Relaxed crystal structures

LiIn(IO3)4 (P-1), relaxed in r2SCAN+rVV10:
{"group": "P-1", "cell": {"a": 4.827, "b": 6.466, "c": 8.536, "alpha": 85.84, "beta": 89.75, "gamma": 88.95}, "sites": [["Li", "1a", 0, 0, 0], ["In", "1c", 0, 0.5, 0], ["I", "2i", 0.0125, 0.7993, 0.6578], ["I", "2i", 0.4917, 0.7224, 0.262], ["O", "2i", 0.1425, 0.7662, 0.862], ["O", "2i", 0.2089, 0.0324, 0.6049], ["O", "2i", 0.243, 0.6155, 0.5734], ["O", "2i", 0.2533, 0.2666, 0.8959], ["O", "2i", 0.2844, 0.5128, 0.1905], ["O", "2i", 0.2799, 0.9374, 0.1873]]}

Ba4InSbO8 (Cmmm), relaxed in r2SCAN+rVV10:
{"group": "Cmmm", "cell": {"a": 5.883, "b": 13.253, "c": 5.898}, "sites": [["Ba", "4i", 0, 0.3536, 0], ["Ba", "4j", 0, 0.146, 0.5], ["In", "2a", 0, 0, 0], ["Sb", "2c", 0.5, 0, 0.5], ["O", "4i", 0, 0.1602, 0], ["O", "4j", 0, 0.3475, 0.5], ["O", "8o", 0.2602, 0, 0.2636]]}

InNb3O9 (Cc), relaxed in r2SCAN+rVV10:
{"group": "Cc", "cell": {"a": 24.144, "b": 4.896, "c": 5.628, "beta": 107.69}, "sites": [["Nb", "4a", 0.0742, 0.2529, 0.2564], ["In", "4a", 0.1864, 0.2512, 0.7658], ["Nb", "4a", 0.3021, 0.2522, 0.2613], ["Nb", "4a", 0.4234, 0.2575, 0.7133], ["O", "4a", -0.0053, 0.098, 0.2412], ["O", "4a", 0.0521, 0.4505, 0.9742], ["O", "4a", 0.1035, 0.0578, 0.631], ["O", "4a", 0.1536, 0.403, 0.397], ["O", "4a", 0.2285, 0.0824, 0.134], ["O", "4a", 0.2755, 0.4432, 0.9069], ["O", "4a", 0.3343, 0.0644, 0.5653], ["O", "4a", 0.3821, 0.4388, 0.3311], ["O", "4a", 0.4353, 0.0468, -0.0081]]}
